Relaxed structures: Pm-3m BaZrO3(110) on Pn-3m Cu2O(110)

1 cell of BaZrO3(110) on 1 of Cu2O(110), with [001] along [001]; the film is strained by +1.1% and +1.1% in the plane and −0.6% along its normal. The learned potential PET-MAD placed the film on the substrate, for up to three pairs of terminations. DFT then relaxed up to 6 Å on each side of the interface, with the rest of the substrate held and the rest of the film rigid, and the same atoms of each slab alone.

The interface (7 Ba, 32 Cu, 37 O and 7 Zr atoms), relaxed in r2SCAN+rVV10:
83
Lattice="4.2398 0 0 0 5.996 0 0 0 57.6" pbc="T T F"
Cu 1.817 3.002 7.247
O 2.245 0.005 7.929
O 0.049 3.002 7.899
Cu 3.363 1.411 8.057
Cu 3.365 4.595 8.062
Cu 1.143 0.005 9.376
Cu 0.923 2.997 9.562
O 0.05 0.005 10.876
Cu 3.24 1.518 10.919
O 2.153 3.004 10.942
Cu 3.244 4.486 10.913
Cu 1.06 0 12.398
Cu 1.06 2.998 12.398
O 2.12 0 13.896
Cu 3.18 1.499 13.896
O 0 2.998 13.896
Cu 3.18 4.497 13.896
Cu 1.06 0 15.396
Cu 1.06 2.998 15.396
O 0 0 16.895
Cu 3.18 1.499 16.895
O 2.12 2.998 16.895
Cu 3.18 4.497 16.895
Cu 1.06 0 18.393
Cu 1.06 2.998 18.393
O 2.12 0 19.892
Cu 3.18 1.499 19.892
O 0 2.998 19.892
Cu 3.18 4.497 19.892
Cu 1.06 0 21.391
Cu 1.06 2.998 21.391
O 0 0 22.89
Cu 3.18 1.499 22.89
O 2.12 2.998 22.89
Cu 3.18 4.497 22.89
Cu 1.06 0 24.389
Cu 1.06 2.998 24.389
O 2.334 5.987 25.689
Cu 3.36 1.556 25.766
Cu 3.37 4.465 25.838
O 0.242 3.018 26.075
Cu 0.964 0.061 26.924
Cu 0.967 3.387 27.822
O 3.785 0.533 28.069
Cu 2.882 4.986 28.628
Cu 3.036 2.191 28.655
Cu 0.933 0.839 29.213
O 2.007 3.585 29.478
O 1.986 0.91 30.674
Zr 1.941 2.715 31.621
O 4.077 2.901 31.729
Ba 4.043 5.737 31.811
O 1.949 4.412 33.013
O 1.96 1.46 33.267
Ba 4.066 2.811 34.593
Zr 1.944 5.816 34.617
O 4.067 5.808 34.61
O 1.947 1.318 36.079
O 1.947 4.316 36.079
Zr 1.947 2.817 37.553
O 4.066 2.817 37.553
Ba 4.066 5.815 37.553
O 1.947 1.318 39.028
O 1.947 4.316 39.028
Ba 4.066 2.817 40.503
Zr 1.947 5.815 40.503
O 4.066 5.815 40.503
O 1.947 1.318 41.977
O 1.947 4.316 41.977
Zr 1.947 2.817 43.452
O 4.066 2.817 43.452
Ba 4.066 5.815 43.452
O 1.947 1.318 44.926
O 1.947 4.316 44.926
Ba 4.068 2.813 46.365
Zr 1.947 5.782 46.416
O 4.067 5.822 46.414
O 1.95 1.528 47.665
O 1.946 4.499 48.038
Zr 1.947 2.592 49.311
O 4.069 2.967 49.41
Ba 4.065 5.772 49.409
O 1.947 1.001 50.383

The strained slab of Pm-3m BaZrO3(110) alone (7 Ba, 21 O and 7 Zr atoms), relaxed in r2SCAN+rVV10:
35
Lattice="4.2398 0 0 0 5.996 0 0 0 33.6" pbc="T T F"
O 1.941 1.029 6.924
O 4.061 2.982 7.909
Ba 4.06 5.787 7.888
Zr 1.941 2.613 8.001
O 1.94 4.517 9.263
O 1.941 1.541 9.643
Ba 4.061 2.819 10.94
Zr 1.941 5.794 10.888
O 4.061 5.836 10.892
O 1.941 1.329 12.376
O 1.941 4.327 12.376
Zr 1.941 2.828 13.851
O 4.061 2.828 13.851
Ba 4.061 5.826 13.851
O 1.941 1.329 15.325
O 1.941 4.327 15.325
Ba 4.061 2.828 16.8
Zr 1.941 5.826 16.8
O 4.061 5.826 16.8
O 1.941 1.329 18.274
O 1.941 4.327 18.274
Zr 1.941 2.828 19.749
O 4.061 2.828 19.749
Ba 4.061 5.826 19.749
O 1.941 1.329 21.223
O 1.941 4.327 21.223
Ba 4.062 2.825 22.662
Zr 1.941 5.793 22.713
O 4.061 5.834 22.711
O 1.944 1.54 23.962
O 1.94 4.511 24.335
Zr 1.942 2.604 25.608
O 4.063 2.979 25.707
Ba 4.059 5.784 25.707
O 1.941 1.013 26.68
